Relaxed structures: P63/mmc ScAl3C3(0001) on Fd-3m C(111)

4 cells of ScAl3C3(0001) on 7 of C(111), with [2-1-10] along [2-31]; the film is strained by −0.4% and −0.4% in the plane and +0.3% along its normal. The learned potential PET-MAD placed the film on the substrate, for up to three pairs of terminations. DFT then relaxed up to 6 Å on each side of the interface, with the rest of the substrate held and the rest of the film rigid, and the same atoms of each slab alone.

The strained slab of P63/mmc ScAl3C3(0001) alone (36 Al, 36 C and 12 Sc atoms), relaxed in r2SCAN+rVV10:
84
Lattice="-1.2582 6.5379 0 -5.0329 -4.3586 0 0 0 38.4" pbc="T T F"
Sc -1.531 0.836 6.987
Sc -2.223 4.093 7.057
C -0.896 2.652 8.023
C -1.525 5.922 8.023
C -3.243 0.506 8.158
C -3.858 3.778 8.362
Al -4.491 -3.124 8.704
Al -5.096 0.15 8.684
Al -2.173 -0.937 8.915
Al -2.785 2.243 8.915
Al -3.947 3.761 10.738
C -4.585 -3.142 10.807
C -5.212 0.128 10.797
C -2.061 -0.952 10.895
Al -3.328 0.49 10.929
C -2.686 2.3 10.895
Al -0.803 2.669 10.851
Al -1.433 5.942 10.851
Al -4.579 -3.141 12.869
Al -2.063 -0.961 12.869
Al -5.208 0.128 12.869
Al -2.692 2.308 12.869
C -3.32 0.493 13.583
C -0.803 2.672 13.583
C -3.949 3.762 13.583
C -1.433 5.941 13.583
Sc -3.949 -1.324 15.04
Sc -1.433 0.855 15.04
Sc -4.578 1.945 15.04
Sc -2.062 4.124 15.04
C -4.577 -3.14 16.498
C -2.061 -0.96 16.498
C -5.206 0.129 16.498
C -2.69 2.309 16.498
Al -3.318 0.492 17.211
Al -0.802 2.671 17.211
Al -3.947 3.761 17.211
Al -1.431 5.94 17.211
Al -4.579 -3.142 19.224
Al -2.062 -0.962 19.224
Al -5.208 0.127 19.224
C -3.32 0.491 19.224
Al -2.691 2.307 19.224
C -0.804 2.67 19.224
C -3.949 3.76 19.224
C -1.433 5.939 19.224
Al -3.318 0.492 21.238
Al -0.802 2.671 21.238
Al -3.947 3.761 21.238
Al -1.431 5.94 21.238
C -4.578 -3.141 21.951
C -2.062 -0.962 21.951
C -5.207 0.128 21.951
C -2.691 2.307 21.951
Sc -3.948 -1.324 23.41
Sc -1.431 0.855 23.41
Sc -4.577 1.945 23.41
Sc -2.061 4.124 23.41
C -3.321 0.492 24.869
C -0.804 2.671 24.869
C -3.95 3.761 24.869
C -1.433 5.94 24.869
Al -4.579 -3.139 25.583
Al -2.063 -0.96 25.583
Al -5.208 0.13 25.583
Al -2.692 2.309 25.583
C -4.571 -3.139 27.554
C -2.065 -0.963 27.648
C -5.2 0.13 27.554
Al -3.31 0.493 27.648
C -2.694 2.306 27.648
Al -0.808 2.671 27.608
Al -3.94 3.762 27.648
Al -1.438 5.94 27.608
Al -4.684 -3.16 29.519
Al -5.314 0.109 29.519
Al -1.957 -0.943 29.77
Al -2.586 2.326 29.77
C -0.706 2.692 30.166
C -1.335 5.961 30.166
C -3.427 0.471 30.379
C -4.056 3.74 30.379
Sc -4.096 -1.35 31.424
Sc -4.725 1.919 31.424
